Relaxed surfaces of Mn3P7O17H13 (P1)

Miller indices refer to the conventional cell with roughly a = 12.5 Å, b = 8.4 Å, c = 10.7 Å, alpha = 91.0°, beta = 99.7°, gamma = 81.8°. A slab's termination, or an adsorbate's site, needn't be the most stable one. Unless it was free, the lattice is the bulk crystal's, which may come from another functional.

A (001) slab (52 H, 12 Mn, 68 O and 28 P atoms), relaxed in r2SCAN+rVV10+U with the first 85 atoms held:
160
Lattice="8.3891 0 0 -1.7995 12.3571 0 0 0 33.6844" pbc="T T F"
O 3.511 0.41 11.836
O 5.413 3.18 11.827
O 0.069 4.504 11.909
O 1.949 7.321 11.872
O 5.03 8.587 11.925
P 2.577 1.535 12.286
P 6.441 2.17 12.311
P -0.741 5.731 12.316
P 2.989 6.315 12.338
P 4.26 9.836 12.331
P -0.437 10.389 12.285
H 4.929 0.603 12.45
H 1.298 0.984 12.484
H 5.817 4.597 12.592
H 1.514 4.733 12.597
H 2.394 8.769 12.621
H 6.524 8.776 12.573
O 5.785 0.881 12.905
O 2.336 5.079 13.049
O 6.305 5.346 13.029
O -0.993 9.076 12.953
O 2.916 9.486 13.067
H -0.074 6.393 13.344
H 7.099 2.7 13.422
H 3.728 6.865 13.383
H 4.947 10.49 13.351
H 0.221 10.992 13.354
P 3.255 2.293 14.243
H 1.913 2.653 14.555
H 4.497 0.027 15.041
P 3.102 0.254 15.146
H 3.204 0.748 16.469
H 5.665 5.733 17.216
H 1.146 6.334 17.218
H 0.628 1.58 17.271
H 4.459 2.087 17.301
H 2.276 9.781 17.254
H 5.97 10.302 17.306
O 2.016 3.374 17.585
O -0.395 11.308 17.648
O 3.535 11.661 17.646
O 6.462 3.118 17.672
O 6.965 7.573 17.667
H 2.834 3.726 18.037
H 2.986 7.36 17.971
H 6.943 3.877 18.103
H -0.582 7.879 18.112
H 0.118 12.024 18.105
H 4.384 11.984 18.061
P 1.366 2.142 18.312
P 6.332 6.294 18.306
P 2.949 10.368 18.329
P 6.634 10.951 18.344
P 5.105 2.729 18.354
P 1.724 6.892 18.372
O 5.853 12.198 18.735
O 2.409 1.138 18.782
O 4.286 3.948 18.762
O 7.394 5.308 18.781
O 0.856 8.062 18.807
O 4.021 9.446 18.839
O 0.422 2.599 19.408
O 1.94 5.793 19.402
O 5.311 6.673 19.364
O 1.917 10.785 19.368
O 5.331 1.741 19.484
O 6.87 9.978 19.486
Mn 3.702 0.395 20.347
Mn 0.302 4.588 20.348
Mn 7.263 1.213 20.373
Mn 3.865 5.322 20.391
Mn 5.247 8.676 20.352
Mn 0.426 9.487 20.386
O 7.198 8.143 21.244
O 7.265 3.232 21.337
O 3.736 7.306 21.318
O 0.402 11.456 21.313
O 3.805 12.252 21.262
O 2.221 4.125 21.355
O 0.062 0.376 21.85
O 3.309 1.86 21.911
O 5.21 4.63 21.902
O 1.746 8.771 21.947
O -0.134 5.954 21.985
O 4.827 10.037 22
H 0.822 0.151 7.188
H 4.633 0.622 7.233
H 5.863 4.275 7.152
H 1.36 4.879 7.154
H 2.486 8.323 7.186
H 6.178 8.855 7.218
O 2.2 1.951 7.537
O -0.188 9.87 7.527
O 6.645 1.655 7.587
O 7.172 6.109 7.593
O 3.734 10.214 7.565
H 3.193 5.914 7.916
H 3.027 2.284 7.984
H 7.132 2.405 8.023
H -0.379 6.421 8.043
H 4.587 10.534 7.97
H 0.332 10.592 7.967
P 1.565 0.695 8.233
P 6.536 4.834 8.239
P 6.854 9.508 8.245
P 5.292 1.267 8.277
P 1.93 5.443 8.309
P 3.157 8.922 8.253
O 6.069 10.748 8.649
O 4.484 2.491 8.694
O 7.593 3.845 8.711
O 1.056 6.611 8.734
O 0.814 12.045 8.68
O 4.233 8.006 8.767
O 0.624 1.131 9.344
O 2.142 4.349 9.344
O 5.518 5.222 9.297
O 2.124 9.335 9.293
O 5.528 0.283 9.409
O 7.099 8.533 9.386
Mn 0.505 3.126 10.271
Mn 4.07 3.873 10.318
Mn 5.458 7.234 10.272
Mn 0.634 8.042 10.307
Mn 2.1 11.303 10.257
Mn 5.668 12.113 10.288
O 3.942 5.858 11.244
O 7.401 6.696 11.171
O 0.606 10.008 11.239
O 4.006 10.802 11.187
O 7.468 1.78 11.264
O 2.424 2.677 11.285
O -1.536 11.282 11.778
P 2.366 2.978 22.353
P 6.238 3.621 22.387
P -0.944 7.182 22.391
P 2.787 7.765 22.413
P 4.055 11.285 22.405
P -0.64 11.84 22.358
H 4.729 2.054 22.535
H 1.085 2.426 22.539
H 5.614 6.049 22.663
H 1.307 6.187 22.663
H 2.192 10.212 22.694
H 6.322 10.231 22.653
O 5.582 2.335 22.991
O -1.196 10.533 23.033
O 2.131 6.526 23.117
O 6.102 6.795 23.103
O 2.709 10.935 23.137
H 1.821 0.09 23.425
H -0.277 7.842 23.419
H 4.741 11.938 23.426
H 6.899 4.154 23.494
H 3.523 8.313 23.46
P 3.033 3.764 24.303
H 1.713 4.236 24.551
H 4.028 1.386 25.163
P 2.701 1.837 25.392
H 3.041 2.423 26.642
